Relaxed surfaces of Ti2Tc2O11 (R-3m)

Miller indices refer to the conventional cell with roughly a = 5.5 Å, c = 23.9 Å. A slab's termination, or an adsorbate's site, needn't be the most stable one. Unless it was free, the lattice is the bulk crystal's, which may come from another functional.

A (0001) slab (22 O, 4 Tc and 4 Ti atoms), relaxed in r2SCAN+rVV10:
30
Lattice="5.5368 0 0 -2.7684 4.795 0 0 0 32.2016" pbc="T T F"
O 0 0 7.38
Tc 0 0 9.052
O 0 1.629 9.611
O -1.357 3.98 9.611
O 1.357 3.98 9.611
Ti 0 3.197 11.093
O 2.768 0.001 11.918
O 1.385 2.397 11.918
O 4.152 2.397 11.918
Ti 2.768 1.598 12.745
O 1.405 0.811 14.221
O 4.131 0.811 14.221
O 2.768 3.172 14.221
Tc 0 0 14.784
O 0 3.197 15.729
O 0 0 16.473
Tc 0 3.197 17.418
O 2.768 0.024 17.981
O 1.405 2.385 17.981
O 4.131 2.385 17.981
Ti 2.768 1.598 19.457
O 1.385 0.8 20.284
O 4.152 0.8 20.284
O 2.768 3.196 20.284
Ti 0 0 21.109
O 0 1.567 22.59
O -1.411 4.011 22.59
O 1.411 4.011 22.59
Tc 0 3.197 23.149
O 0 3.197 24.822

A (0001) slab (33 O, 6 Tc and 6 Ti atoms), relaxed in r2SCAN+rVV10 with the first 17 atoms held:
45
Lattice="5.5368 0 0 -2.7684 4.795 0 0 0 40.59" pbc="T T F"
O 0 3.197 15.738
O 0 0 16.463
Tc 0 3.197 17.428
O 2.768 0.024 17.992
O 1.405 2.385 17.992
O 4.132 2.385 17.992
Ti 2.768 1.598 19.47
O 1.384 0.799 20.295
O 4.153 0.799 20.295
O 2.768 3.197 20.295
Ti 0 0 21.12
O 0 1.574 22.598
O -1.405 4.008 22.598
O 1.405 4.008 22.598
Tc 0 3.197 23.162
O 2.768 1.598 24.127
O 0 3.197 24.852
O 0 0 7.362
Tc 0 0 9.035
O 0 1.629 9.595
O -1.358 3.981 9.595
O 1.358 3.981 9.595
Ti 0 3.197 11.077
O 2.768 0.001 11.903
O 1.385 2.397 11.903
O 4.152 2.397 11.903
Ti 2.768 1.598 12.731
O 1.405 0.811 14.209
O 4.132 0.811 14.209
O 2.768 3.173 14.209
Tc 0 0 14.774
Tc 2.768 1.598 25.816
O 1.363 0.787 26.381
O 4.173 0.787 26.381
O 2.768 3.221 26.381
Ti 0 0 27.859
O 0 1.597 28.687
O -1.385 3.996 28.687
O 1.385 3.996 28.687
Ti 0 3.197 29.513
O -1.358 2.413 30.995
O 1.358 2.413 30.995
O 0 4.764 30.995
Tc 2.768 1.598 31.555
O 2.768 1.598 33.228
